Relaxed structures: CuAgC4N6

In CuAgC4N6, every C atom was replaced by Si or Ge. Each began in the structure of CuAgC4N6, and the atoms and the lattice relaxed within its symmetry.

CuAgC4N6 (Amm2), relaxed in r2SCAN+rVV10 (VASP):
{"group": "Amm2", "cell": {"a": 31.746, "b": 3.363, "c": 5.815}, "sites": [["Ag", "4c", 0.3723, 0, 0.0148], ["C", "4c", 0.036, 0, 0.1807], ["C", "4c", 0.2085, 0, 0.7882], ["C", "4c", 0.2806, 0, 0.7857], ["C", "4c", 0.464, 0, 0.2455], ["Cu", "4c", 0.1223, 0, 0.9853], ["N", "2a", 0, 0, 0.2809], ["N", "2b", 0.5, 0, 0.3459], ["N", "4c", 0.0709, 0, 0.1153], ["N", "4c", 0.1737, 0, 0.8548], ["N", "4c", 0.2444, 0, 0.6866], ["N", "4c", 0.3155, 0, 0.8505], ["N", "4c", 0.4291, 0, 0.1794]]}

CuAgC4N6 (Amm2), relaxed in rev-vdW-DF2 (VASP):
{"group": "Amm2", "cell": {"a": 32.43, "b": 3.448, "c": 5.913}, "sites": [["Ag", "4c", 0.3723, 0, 0.0136], ["C", "4c", 0.0357, 0, 0.1517], ["C", "4c", 0.2089, 0, 0.8209], ["C", "4c", 0.2801, 0, 0.8221], ["C", "4c", 0.4644, 0, 0.2053], ["Cu", "4c", 0.1223, 0, 0.9863], ["N", "2a", 0, 0, 0.2474], ["N", "2b", 0.5, 0, 0.3021], ["N", "4c", 0.0701, 0, 0.0904], ["N", "4c", 0.1744, 0, 0.8823], ["N", "4c", 0.2446, 0, 0.7252], ["N", "4c", 0.3144, 0, 0.8862], ["N", "4c", 0.4302, 0, 0.1411]]}

CuAgSi4N6 (P-6m2), relaxed in rev-vdW-DF2 (VASP):
{"group": "P-6m2", "cell": {"a": 2.948, "c": 34.676}, "sites": [["Ag", "2i", "2/3", "1/3", 0.1285], ["Cu", "2g", 0, 0, 0.3785], ["N", "1a", 0, 0, 0], ["N", "1f", "2/3", "1/3", 0.5], ["N", "2g", 0, 0, 0.3232], ["N", "2g", 0, 0, 0.4339], ["N", "2h", "1/3", "2/3", 0.2571], ["N", "2i", "2/3", "1/3", 0.0658], ["N", "2i", "2/3", "1/3", 0.1912], ["Si", "2g", 0, 0, 0.046], ["Si", "2h", "1/3", "2/3", 0.211], ["Si", "2h", "1/3", "2/3", 0.303], ["Si", "2i", "2/3", "1/3", 0.4541]]}

CuAgGe4N6 (Amm2), unstable to distortion according to a learned potential, relaxed in rev-vdW-DF2 (VASP):
{"group": "Amm2", "cell": {"a": 36.185, "b": 3.149, "c": 5.293}, "sites": [["Ag", "4c", 0.3793, 0, 0.8333], ["Cu", "4c", 0.1168, 0, 0.2235], ["Ge", "4c", 0.0396, 0, 0.4256], ["Ge", "4c", 0.1937, 0, 0.8847], ["Ge", "4c", 0.295, 0, 0.4905], ["Ge", "4c", 0.4605, 0, 0.0048], ["N", "2a", 0, 0, 0.6864], ["N", "2b", 0.5, 0, 0.2656], ["N", "4c", 0.0878, 0, 0.5572], ["N", "4c", 0.1423, 0, 0.8882], ["N", "4c", 0.2114, 0, 0.5486], ["N", "4c", 0.3473, 0, 0.498], ["N", "4c", 0.4133, 0, 0.1696]]}
